Relaxed structures from a DFT study of Si(OEt)4 adsorbed on β-Si3N4(0001) with 6.0 OH and 6.0 NH per nm²

They can include metastable forms and reference structures, such as a clean host or a free molecule. Learned potentials proposed many of the starting structures, and made any amorphous part.

A slab (C8H56N60O13Si46), relaxed in r2SCAN+rVV10 with the first 60 atoms held:
183
Lattice="13.1581 0 0 -6.5791 11.3953 0 0 0 32" pbc="T T F"
H 10.907 0.976 5
H 6.859 1.361 5
H 1.971 1.461 5
H 4.328 4.775 5
H 0.28 5.159 5
H 8.55 5.26 5
H -2.251 8.573 5
H 6.859 8.957 5
H 1.971 9.058 5
H 4.546 1.866 5.36
H -0.657 2.727 5.36
H 9.268 3.005 5.359
H -2.033 5.664 5.36
H 5.922 6.525 5.36
H 2.689 6.803 5.359
H 4.546 9.463 5.36
H -0.657 10.323 5.36
H -3.89 10.602 5.359
N 8.772 0 6.197
Si 10.487 0.212 6.197
Si 7.731 1.379 6.197
Si 1.52 2.207 6.197
N -0.203 2.392 6.197
N 4.609 2.426 6.197
N 8.752 2.779 6.197
N 2.193 3.798 6.197
Si 3.908 4.011 6.197
Si 1.152 5.177 6.197
Si 8.099 6.006 6.197
N -1.97 6.225 6.197
N 6.376 6.191 6.197
N 2.173 6.577 6.197
N -4.386 7.597 6.197
Si -2.672 7.809 6.197
Si 7.731 8.975 6.197
Si 1.52 9.804 6.197
N -0.203 9.989 6.197
N 4.609 10.023 6.197
N -4.406 10.375 6.197
N 4.386 0 7.649
N 10.985 1.02 7.649
N 1.97 1.372 7.649
N 6.782 1.406 7.649
Si 5.059 1.591 7.649
Si -1.152 2.42 7.649
Si 9.251 3.586 7.649
N -2.193 3.799 7.649
N 4.406 4.818 7.649
N 0.203 5.205 7.649
N 8.549 5.171 7.649
Si -1.52 5.389 7.649
Si 5.427 6.218 7.649
Si 2.672 7.384 7.649
N 4.386 7.597 7.649
N -2.173 8.617 7.649
N 1.97 8.969 7.649
N 6.782 9.003 7.649
Si 5.059 9.188 7.649
Si -1.152 10.017 7.649
Si -3.908 11.183 7.649
Si 10.489 0.2 9.099
Si 7.738 1.388 9.096
Si 1.508 2.213 9.097
N -0.219 2.391 9.104
N 4.611 2.412 9.097
N 8.766 2.787 9.098
N 2.193 3.804 9.114
Si 3.912 4 9.096
Si 1.162 5.192 9.097
Si 8.086 6.007 9.097
N -1.967 6.202 9.101
N 6.361 6.197 9.098
N 2.19 6.591 9.101
N -4.383 7.594 9.115
Si -2.664 7.793 9.097
Si 7.74 8.983 9.098
Si 1.501 9.806 9.097
N -0.224 9.997 9.101
N 4.618 10.01 9.103
N -4.399 10.389 9.102
N 2.19 11.393 9.116
N 10.971 1.006 10.548
N 1.969 1.393 10.543
N 6.79 1.425 10.543
N 4.417 4.805 10.543
N 0.219 5.231 10.547
N 8.529 5.166 10.543
N -2.158 8.588 10.547
N 1.936 8.97 10.548
N 6.799 8.994 10.547
Si 5.069 1.588 10.559
Si -1.153 2.389 10.576
Si 9.251 3.595 10.561
Si -1.501 5.377 10.563
Si 5.418 6.214 10.56
Si 2.67 7.407 10.564
Si 5.085 9.199 10.574
Si -1.173 10.006 10.563
Si -3.93 11.201 10.572
N 4.375 0 10.671
N -2.185 3.787 10.675
N 4.389 7.608 10.675
Si 10.46 0.236 12.018
Si 7.72 1.358 12.008
Si 1.559 2.213 12.016
N -0.139 2.367 11.966
N 4.58 2.458 11.967
N 8.743 2.736 11.968
Si 3.894 4.031 12.007
Si 1.15 5.159 12.01
Si 8.121 6.006 12.008
N -2.007 6.236 11.971
N 6.415 6.205 11.969
N 2.177 6.54 11.974
Si -2.688 7.816 12.01
Si 7.724 8.942 12.016
Si 1.53 9.813 12.01
N -0.178 10.015 11.972
N 4.594 10.084 11.963
N -4.452 10.331 11.957
N 2.198 3.813 12.124
N -4.378 7.582 12.124
N 2.176 11.393 12.125
H 4.096 1.842 12.622
H 9.518 2.623 12.623
H -2.495 5.615 12.617
H 2.957 6.43 12.622
H 6.124 6.93 12.625
H -0.473 10.746 12.619
H -0.522 2.933 12.718
H 4.301 9.466 12.715
H -3.789 10.413 12.721
H 6.003 1.96 13.206
H 8.46 4.218 13.206
H 5.269 5.216 13.215
H -0.578 5.759 13.185
H 1.871 8.02 13.196
H -1.307 9.008 13.198
O 10.766 1.148 13.333
O 6.734 1.326 13.314
O 2.229 1.477 13.303
O 4.354 4.899 13.316
O 0.17 5.147 13.321
O 8.639 5.169 13.314
O -2.209 8.661 13.325
O 6.79 8.766 13.339
O 2.023 8.974 13.323
H 11.64 1.242 13.744
H 1.832 0.768 13.834
H 6.297 9.486 13.765
H 4.335 8.06 14.733
H -4.338 9.28 14.945
H 3.532 10.439 14.937
H -2.492 10.991 14.891
H 1.59 3.363 14.976
O -0.413 1.525 15.178
H -0.887 3.503 15.2
O 5.577 10.359 15.183
O -5.092 11.171 15.295
C 4.25 10.012 15.639
C 4.131 8.51 15.707
C -4.255 10.065 15.698
Si -0.021 0.084 15.821
C -0.316 2.812 15.821
C -2.834 10.554 15.831
C 1.113 3.281 15.952
H 3.117 8.232 15.995
H -2.175 9.719 16.069
H 1.129 4.266 16.423
H 4.836 8.095 16.429
H 1.704 2.596 16.565
H -4.628 9.662 16.646
H 4.083 10.462 16.622
H -2.748 11.312 16.611
H -0.81 2.746 16.796
O 13 0.034 17.433
H 1.788 0.518 17.969
C 0.779 0.515 18.399
H 0.523 1.549 18.651
H -5.584 10.005 19.374
C -5.856 11.031 19.625
H 6.296 11.028 20.044
H 1.415 0.003 20.384

A slab (C8H56N60O13Si46), relaxed in r2SCAN+rVV10 with the first 60 atoms held:
183
Lattice="13.1581 0 0 -6.5791 11.3953 0 0 0 32" pbc="T T F"
H 10.907 0.976 5
H 6.859 1.361 5
H 1.971 1.461 5
H 4.328 4.775 5
H 0.28 5.159 5
H 8.55 5.26 5
H -2.251 8.573 5
H 6.859 8.957 5
H 1.971 9.058 5
H 4.546 1.866 5.36
H -0.657 2.727 5.36
H 9.268 3.005 5.359
H -2.033 5.664 5.36
H 5.922 6.525 5.36
H 2.689 6.803 5.359
H 4.546 9.463 5.36
H -0.657 10.323 5.36
H -3.89 10.602 5.359
N 8.772 0 6.197
Si 10.487 0.212 6.197
Si 7.731 1.379 6.197
Si 1.52 2.207 6.197
N -0.203 2.392 6.197
N 4.609 2.426 6.197
N 8.752 2.779 6.197
N 2.193 3.798 6.197
Si 3.908 4.011 6.197
Si 1.152 5.177 6.197
Si 8.099 6.006 6.197
N -1.97 6.225 6.197
N 6.376 6.191 6.197
N 2.173 6.577 6.197
N -4.386 7.597 6.197
Si -2.672 7.809 6.197
Si 7.731 8.975 6.197
Si 1.52 9.804 6.197
N -0.203 9.989 6.197
N 4.609 10.023 6.197
N -4.406 10.375 6.197
N 4.386 0 7.649
N 10.985 1.02 7.649
N 1.97 1.372 7.649
N 6.782 1.406 7.649
Si 5.059 1.591 7.649
Si -1.152 2.42 7.649
Si 9.251 3.586 7.649
N -2.193 3.799 7.649
N 4.406 4.818 7.649
N 0.203 5.205 7.649
N 8.549 5.171 7.649
Si -1.52 5.389 7.649
Si 5.427 6.218 7.649
Si 2.672 7.384 7.649
N 4.386 7.597 7.649
N -2.173 8.617 7.649
N 1.97 8.969 7.649
N 6.782 9.003 7.649
Si 5.059 9.188 7.649
Si -1.152 10.017 7.649
Si -3.908 11.183 7.649
Si 10.487 0.201 9.098
Si 7.737 1.389 9.097
Si 1.506 2.211 9.096
N -0.22 2.393 9.101
N 4.609 2.409 9.099
N 8.763 2.789 9.097
N 2.193 3.801 9.12
Si 3.913 3.999 9.098
Si 1.163 5.193 9.098
Si 8.086 6.008 9.096
N -1.964 6.204 9.101
N 6.361 6.196 9.098
N 2.192 6.591 9.102
N -4.382 7.595 9.112
Si -2.663 7.793 9.097
Si 7.741 8.982 9.099
Si 1.502 9.806 9.098
N -0.224 9.998 9.101
N 4.619 10.011 9.103
N -4.397 10.389 9.105
N 2.188 11.394 9.115
N 10.964 1.014 10.544
N 1.958 1.386 10.547
N 6.788 1.427 10.544
N 4.419 4.801 10.546
N 0.223 5.234 10.55
N 8.527 5.169 10.542
N -2.157 8.589 10.547
N 1.94 8.971 10.548
N 6.806 9 10.55
Si 5.068 1.585 10.561
Si -1.164 2.397 10.566
Si 9.246 3.599 10.559
Si -1.499 5.379 10.563
Si 5.42 6.213 10.562
Si 2.676 7.41 10.563
Si 5.091 9.202 10.574
Si -1.168 10.004 10.564
Si -3.93 11.197 10.578
N -2.191 3.794 10.666
N 4.395 7.609 10.67
N -2.205 11.392 10.678
N -0.152 2.393 11.948
Si 10.463 0.24 12.017
Si 7.721 1.36 12.009
Si 1.54 2.231 12.003
N 4.569 2.45 11.969
N 8.744 2.739 11.968
Si 3.896 4.03 12.011
Si 1.155 5.168 12.014
Si 8.123 6.01 12.007
N -2.001 6.234 11.974
N 6.417 6.205 11.97
N 2.189 6.541 11.97
Si -2.682 7.812 12.009
Si 7.722 8.939 12.025
Si 1.54 9.816 12.013
N -0.17 10.015 11.97
N 4.598 10.094 11.952
N -4.442 10.335 11.988
N 8.758 0.003 12.126
N 2.199 3.814 12.142
N -4.372 7.585 12.112
H 4.081 1.833 12.618
H 9.518 2.63 12.624
H -2.489 5.614 12.621
H 2.965 6.439 12.623
H 6.125 6.93 12.626
H -0.468 10.739 12.624
H -0.543 2.938 12.71
H 4.4 9.489 12.741
H -3.698 10.286 12.682
H 6 1.959 13.206
H 8.462 4.225 13.212
H 5.279 5.215 13.209
H -0.57 5.773 13.196
H 1.875 8.029 13.213
H -1.305 9.007 13.201
O 10.783 1.138 13.337
O 6.735 1.331 13.316
O 2.113 1.463 13.326
O 4.367 4.892 13.319
O 0.184 5.169 13.327
O 8.647 5.175 13.313
O -2.211 8.67 13.317
O 6.741 8.743 13.303
O 2.03 8.982 13.33
H 1.823 0.548 13.444
H 11.652 1.215 13.762
H 6.435 9.44 13.915
H 4.055 0 14.402
H -1.842 3.654 14.61
H 4.458 8.059 14.733
H 3.753 10.471 14.877
H 0.609 3.286 15.028
O -0.403 1.502 15.213
O 5.783 10.318 15.241
O -4.963 11.086 15.52
C -2.562 11.224 15.48
C -1.437 3.636 15.624
C 4.417 10.023 15.618
C -0.152 2.845 15.676
C 4.235 8.528 15.693
H -2.5 10.15 15.654
H 2.659 1.462 15.824
Si 0.093 0.118 15.899
H 4.888 0.316 15.924
H -1.25 4.667 15.926
H 3.199 8.297 15.944
C 2.748 0.398 16.063
H 10.97 3.2 16.284
H 4.893 8.09 16.445
H 4.209 10.495 16.584
H 0.236 2.804 16.698
H 2.741 0.286 17.153
O -0.114 0.281 17.501
H -5.48 10.07 18.031
C 6.842 10.655 18.433
H 5.994 9.974 18.561
H 1.489 0.57 19.619
C -5.943 11.297 19.747
H -0.2 0.484 20.136
H -5.679 10.534 20.48

A slab (C8H56N60O13Si46), relaxed in r2SCAN+rVV10 with the first 60 atoms held:
183
Lattice="13.1581 0 0 -6.5791 11.3953 0 0 0 32" pbc="T T F"
H 10.907 0.976 5
H 6.859 1.361 5
H 1.971 1.461 5
H 4.328 4.775 5
H 0.28 5.159 5
H 8.55 5.26 5
H -2.251 8.573 5
H 6.859 8.957 5
H 1.971 9.058 5
H 4.546 1.866 5.36
H -0.657 2.727 5.36
H 9.268 3.005 5.359
H -2.033 5.664 5.36
H 5.922 6.525 5.36
H 2.689 6.803 5.359
H 4.546 9.463 5.36
H -0.657 10.323 5.36
H -3.89 10.602 5.359
N 8.772 0 6.197
Si 10.487 0.212 6.197
Si 7.731 1.379 6.197
Si 1.52 2.207 6.197
N -0.203 2.392 6.197
N 4.609 2.426 6.197
N 8.752 2.779 6.197
N 2.193 3.798 6.197
Si 3.908 4.011 6.197
Si 1.152 5.177 6.197
Si 8.099 6.006 6.197
N -1.97 6.225 6.197
N 6.376 6.191 6.197
N 2.173 6.577 6.197
N -4.386 7.597 6.197
Si -2.672 7.809 6.197
Si 7.731 8.975 6.197
Si 1.52 9.804 6.197
N -0.203 9.989 6.197
N 4.609 10.023 6.197
N -4.406 10.375 6.197
N 4.386 0 7.649
N 10.985 1.02 7.649
N 1.97 1.372 7.649
N 6.782 1.406 7.649
Si 5.059 1.591 7.649
Si -1.152 2.42 7.649
Si 9.251 3.586 7.649
N -2.193 3.799 7.649
N 4.406 4.818 7.649
N 0.203 5.205 7.649
N 8.549 5.171 7.649
Si -1.52 5.389 7.649
Si 5.427 6.218 7.649
Si 2.672 7.384 7.649
N 4.386 7.597 7.649
N -2.173 8.617 7.649
N 1.97 8.969 7.649
N 6.782 9.003 7.649
Si 5.059 9.188 7.649
Si -1.152 10.017 7.649
Si -3.908 11.183 7.649
Si 10.482 0.205 9.097
Si 7.736 1.39 9.097
Si 1.51 2.212 9.096
N -0.218 2.393 9.098
N 4.613 2.409 9.1
N 8.757 2.793 9.098
N 2.195 3.803 9.122
Si 3.915 3.999 9.1
Si 1.162 5.193 9.101
Si 8.085 6.007 9.097
N -1.962 6.205 9.102
N 6.36 6.196 9.099
N 2.191 6.59 9.101
N -4.381 7.594 9.117
Si -2.662 7.792 9.097
Si 7.741 8.981 9.098
Si 1.503 9.803 9.099
N -0.222 9.994 9.1
N 4.617 10.016 9.1
N -4.396 10.387 9.103
N 2.185 11.392 9.115
N 10.941 1.03 10.54
N 1.979 1.389 10.539
N 6.792 1.428 10.548
N 8.522 5.173 10.549
N -2.156 8.588 10.548
N 1.94 8.968 10.55
Si 5.071 1.584 10.562
Si -1.165 2.401 10.559
Si 9.245 3.601 10.56
N 4.424 4.796 10.551
N 0.224 5.229 10.554
Si -1.496 5.378 10.565
Si 5.417 6.214 10.562
Si 2.673 7.404 10.566
N 6.802 8.997 10.55
Si 5.082 9.202 10.568
Si -1.161 10.001 10.564
Si -3.919 11.2 10.567
N 10.963 3.797 10.658
N 4.392 7.607 10.664
N -2.196 11.389 10.672
N -0.138 2.393 11.914
N 4.584 10.099 11.932
Si 10.463 0.245 12.008
Si 7.723 1.359 12.013
Si 1.54 2.22 12.002
N 4.571 2.442 11.973
N 8.746 2.74 11.972
Si 3.899 4.024 12.018
Si 1.15 5.15 12.025
Si 8.121 6.017 12.012
N -2.003 6.235 11.975
N 6.417 6.224 11.97
N 2.188 6.525 11.966
Si -2.679 7.812 12.009
Si 7.723 8.949 12.014
Si 1.547 9.808 12.019
N -0.166 10.011 11.972
N -4.417 10.33 11.978
N 8.758 0.001 12.139
N -4.372 7.594 12.135
N 2.205 3.8 12.158
H 4.088 1.823 12.623
H 9.517 2.645 12.632
H -2.477 5.612 12.628
H 2.959 6.437 12.627
H 6.105 6.927 12.639
H -3.641 10.251 12.634
H -0.461 10.742 12.62
H -0.617 2.64 12.77
H 4.571 9.532 12.77
H 6.008 1.959 13.224
H 8.451 4.231 13.219
H 5.288 5.201 13.221
H -0.559 5.779 13.213
H 1.868 8.018 13.216
H -1.301 9.018 13.193
H 1.79 0.47 13.313
O 10.902 1.186 13.27
O 6.743 1.329 13.323
O 2.056 1.403 13.323
O 4.374 4.884 13.324
O 0.189 5.171 13.344
O 8.633 5.182 13.321
O -2.208 8.681 13.315
O 6.706 8.876 13.29
O 2.024 8.97 13.337
H 6.912 9.472 14.043
H 11.222 0.779 14.102
H 1 3.057 14.948
H 4.299 9.669 14.912
H -3.045 11.324 14.883
H -0.705 2.578 15.016
H -4.14 9.066 14.983
H 9.098 0.033 15.081
O -5.597 10.466 15.281
O 11.73 0.041 15.582
C 0.187 2.778 15.618
C -4.367 9.835 15.724
C 4.235 10.328 15.782
C -3.233 10.825 15.835
C 2.833 10.856 15.955
H -0.332 4.794 16.091
H 2.142 10.02 16.064
H -2.323 10.298 16.128
Si 0.08 0.064 16.228
O 0.582 1.584 16.307
H 3.132 0.199 16.579
C -0.088 3.872 16.62
H -4.561 9.347 16.681
H 4.558 9.76 16.659
H 9.346 0.099 16.838
H 0.794 4.051 17.237
H -0.923 3.607 17.272
O 6.734 10.813 17.712
H 11.275 1.15 18.294
C -0.074 0.153 18.919
H 0.535 1.062 18.905
C 11.622 0.496 19.098
H 4.429 10.989 19.099
H -6.301 10.912 19.733
H 11.47 1.017 20.046

The free adsorbate (C8H20O4Si), relaxed in r2SCAN+rVV10:
33
C8H20O4Si
Si -0.379 0.04 -0.502
C 3.397 -1.021 -0.769
C 1.925 -1.309 -0.59
O 1.179 -0.138 -0.929
H 3.712 -0.209 -0.112
H 3.602 -0.728 -1.798
H 3.989 -1.907 -0.534
H 1.713 -1.603 0.446
H 1.606 -2.132 -1.237
C 0.463 -0.135 3.289
C 0.427 0.689 2.022
O -0.526 0.134 1.122
H 1.17 0.292 4.002
H -0.524 -0.162 3.753
H 0.766 -1.16 3.071
H 0.142 1.723 2.249
H 1.417 0.716 1.552
C 0.471 3.276 -0.823
C -0.916 2.683 -0.687
O -0.982 1.364 -1.22
H 1.203 2.698 -0.255
H 0.783 3.277 -1.868
H 0.481 4.303 -0.454
H -1.232 2.671 0.362
H -1.643 3.278 -1.244
C -3.044 -2.726 -1.426
C -2.599 -1.442 -0.769
O -1.204 -1.256 -1.014
H -2.49 -3.574 -1.021
H -4.108 -2.892 -1.253
H -2.869 -2.684 -2.502
H -3.154 -0.588 -1.173
H -2.775 -1.479 0.312
